Relaxed structures: I41/amd Mo2N(001) on I4/m Ta4N5(001)

5 cells of Mo2N(001) on 2 of Ta4N5(001), with [2-10] along [110]; the film is strained by +1.8% and +1.8% in the plane and −1.6% along its normal. The learned potential PET-MAD placed the film on the substrate, for up to three pairs of terminations. DFT then relaxed up to 6 Å on each side of the interface, with the rest of the substrate held and the rest of the film rigid, and the same atoms of each slab alone.

The strained slab of I41/amd Mo2N(001) alone (60 Mo and 30 N atoms), relaxed in r2SCAN+rVV10:
90
Lattice="6.8486 6.8486 0 -6.8486 6.8486 0 0 0 24" pbc="T T F"
N 0.74 2.201 6.918
N -3.369 3.57 6.918
N 2.11 6.31 6.918
N -2 7.679 6.918
N -0.63 11.788 6.918
Mo 0.069 0.141 7.171
Mo 1.439 4.25 7.17
Mo -2.671 5.619 7.17
Mo 2.809 8.36 7.17
Mo -1.301 9.729 7.171
Mo -1.318 2.889 7.289
Mo 4.161 5.628 7.289
Mo 0.052 6.998 7.289
Mo -4.057 8.368 7.289
Mo 1.421 11.107 7.289
Mo 3.485 3.58 8.894
Mo -0.624 4.95 8.894
Mo -4.733 6.319 8.894
Mo 4.855 7.689 8.894
Mo 0.746 9.059 8.894
Mo 0.716 2.188 9.051
Mo -3.393 3.558 9.051
Mo 2.086 6.298 9.051
Mo -2.022 7.668 9.051
Mo -0.653 11.777 9.051
N 0.035 0.14 9.157
N 1.405 4.249 9.157
N -2.704 5.619 9.157
N 2.775 8.358 9.157
N -1.334 9.728 9.157
Mo -1.329 2.883 10.893
Mo 4.151 5.623 10.893
Mo 0.041 6.992 10.893
Mo -4.068 8.362 10.893
Mo 1.411 11.101 10.893
N 3.465 3.557 11.008
N -0.644 4.926 11.008
N -4.753 6.296 11.008
N 4.835 7.666 11.008
N 0.726 9.036 11.008
Mo 0.041 0.103 11.221
Mo 1.411 4.212 11.221
Mo -2.698 5.582 11.221
Mo 2.781 8.322 11.221
Mo -1.328 9.691 11.221
Mo 0.73 2.176 12.79
Mo -3.379 3.546 12.79
Mo 2.1 6.285 12.79
Mo -2.009 7.655 12.79
Mo -0.639 11.764 12.79
N -1.348 2.813 12.969
N 4.131 5.552 12.969
N 0.022 6.922 12.969
N -4.087 8.291 12.969
N 1.392 11.031 12.969
Mo 3.477 3.515 13.092
Mo -0.632 4.884 13.092
Mo -4.741 6.254 13.092
Mo 4.847 7.624 13.092
Mo 0.738 8.994 13.092
N 0.686 2.146 14.836
N -3.423 3.516 14.836
N 2.056 6.255 14.836
N -2.053 7.625 14.836
N -0.683 11.734 14.836
Mo -0.015 0.115 14.931
Mo 1.354 4.224 14.931
Mo -2.755 5.593 14.931
Mo 2.724 8.333 14.931
Mo -1.385 9.703 14.931
Mo -1.309 2.859 15.068
Mo 4.17 5.599 15.068
Mo 0.06 6.969 15.068
Mo -4.049 8.338 15.068
Mo 1.43 11.078 15.068
Mo 3.435 3.534 16.729
Mo -0.674 4.904 16.729
Mo -4.783 6.274 16.729
Mo 4.805 7.643 16.729
Mo 0.696 9.013 16.729
Mo 0.866 2.139 16.805
Mo -3.243 3.508 16.805
Mo 2.236 6.248 16.805
Mo -1.873 7.618 16.805
Mo -0.504 11.727 16.805
N -0.023 0.141 17.067
N 1.347 4.25 17.067
N -2.763 5.62 17.067
N 2.716 8.359 17.067
N -1.393 9.729 17.067
